Relaxed crystal structures

Mg3TeSe2 (P63/mmc), relaxed in r2SCAN+rVV10:
{"group": "P6_3/mmc", "cell": {"a": 3.974, "c": 19.435}, "sites": [["Mg", "2a", 0, 0, 0], ["Se", "4f", "1/3", "2/3", 0.0797], ["Mg", "4f", "2/3", "1/3", 0.1593], ["Te", "2b", 0, 0, 0.25]]}

MgAlSbTe (Pmn21), relaxed in r2SCAN+rVV10:
{"group": "Pmn2_1", "cell": {"a": 4.422, "b": 17.952, "c": 6.283}, "sites": [["Al", "2a", 0, 0.0591, -0.0159], ["Al", "2a", 0, 0.8243, 0], ["Sb", "2a", 0, 0.939, 0.7299], ["Sb", "2a", 0, 0.1797, 0.7373], ["Mg", "2a", 0, 0.3022, 0.0074], ["Mg", "2a", 0, 0.5665, 0.0249], ["Te", "2a", 0, 0.4366, 0.7859], ["Te", "2a", 0, 0.6963, 0.7778]]}

Mg4HgZn3Te8 (P-4), relaxed in r2SCAN+rVV10:
{"group": "P-4", "cell": {"a": 6.33, "c": 12.577}, "sites": [["Mg", "1a", 0, 0, 0], ["Mg", "1d", 0.5, 0.5, 0.5], ["Mg", "2g", 0, 0.5, 0.2547], ["Zn", "1b", 0, 0, 0.5], ["Hg", "1c", 0.5, 0.5, 0], ["Zn", "2g", 0, 0.5, 0.7442], ["Te", "4h", 0.2568, 0.2373, 0.1334], ["Te", "4h", 0.7673, 0.7493, 0.6223]]}
